Relaxed structures: amorphous Ti80Ta20 oxide

A learned potential made each cell by melting and quenching, and DFT then relaxed it at 0 K.

A cell of the glass, with its volume free (O65Ta6Ti25), relaxed in r2SCAN+rVV10:
96
Lattice="10.4048 0 0 0 10.4048 0 0 0 10.4048" pbc="T T T"
O 10.308 1.4 0.043
Ta 9.36 3.571 0.027
O 3.359 9.569 0.03
Ta 9.938 9.932 0.085
O 1.657 6.853 0.424
O 4.02 5.428 0.467
Ti 3.932 3.362 0.641
O 2.32 1.808 0.749
Ti 6.498 2.276 0.689
Ti 7.091 8.415 0.967
O 0.496 3.74 1.072
O 6.606 6.647 1.075
O 4.734 1.68 1.437
O 8.156 2.991 1.42
O 5.768 3.934 1.459
O 8.712 9.42 1.502
O 0.842 9.541 1.598
Ti 2.578 10.382 1.568
Ti 2.576 5.988 1.754
O 2.883 3.956 2.046
O 3.572 7.352 2.292
O 6.141 9.1 2.285
O 6.958 1.391 2.464
Ta 1.385 2.67 2.526
Ti 6.486 5.301 2.549
O 3.865 9.877 2.731
O 8.287 4.948 2.875
O 1.885 0.972 3.026
Ti 5.399 0.617 3.082
O 9.963 2.375 3.09
O 9.426 7.259 3.13
Ti 10.013 8.907 3.098
O 1.578 5.693 3.331
Ta 8.161 2.878 3.483
O 5.755 6.626 3.54
Ti 4.699 8.138 3.518
O 6.397 3.829 3.931
O 8.892 9.746 4.223
O 1.02 8.787 4.328
O 1.829 3.173 4.351
Ti 9.165 5.877 4.368
O 4.829 1.72 4.453
O 3.842 4.772 4.514
O 5.554 9.785 4.663
O 7.78 1.615 4.835
O 3.613 8.061 4.996
Ti 4.936 3.561 5.099
O 9.034 3.898 5.053
Ta 1.884 5.061 5.137
O 7.727 6.237 5.319
O 0.392 0.931 5.468
O 0.211 6.002 5.463
Ti 8.912 0.453 5.63
O 2.88 0.347 5.789
Ti 1.334 9.531 5.89
Ti 4.789 0.287 6.031
Ti 1.836 1.997 6.011
O 3.548 2.857 6.442
O 0.995 3.749 6.46
O 5.831 4.205 6.631
O 2.796 5.936 6.552
O 5.46 7.064 6.602
Ti 3.667 7.525 6.739
O 9.984 9.37 6.76
Ti 9.571 3.648 6.864
Ta 6.761 5.834 6.941
O 7.537 10.156 6.877
O 8.79 2.027 7.129
O 5.761 1.559 7.23
O 2.068 8.48 7.219
O 4.649 9.468 7.443
O 8.009 7.335 7.634
O 8.555 4.945 7.679
O 1.422 1.496 7.783
Ti 8.613 9.036 7.856
Ti 4.308 2.693 8.192
Ti 7.354 1.312 8.271
O 0.453 6.623 8.465
O 3.733 1.145 8.806
O 0.028 3.44 8.815
O 6.186 5.772 8.869
Ti 9.168 6.431 8.919
O 3.678 7.257 8.853
O 8.601 0.075 9.101
Ti 1.819 7.647 9.192
O 2.867 3.504 9.321
Ti 4.69 9.979 9.282
Ti 1.437 2.268 9.365
O 0.878 9.243 9.401
O 7.805 2.633 9.494
O 5.327 3.133 9.656
O 8.9 8.148 9.746
O 6.197 0.674 9.807
O 5.883 8.483 9.933
Ti 5.138 6.62 9.967
O 8.904 5.366 10.378
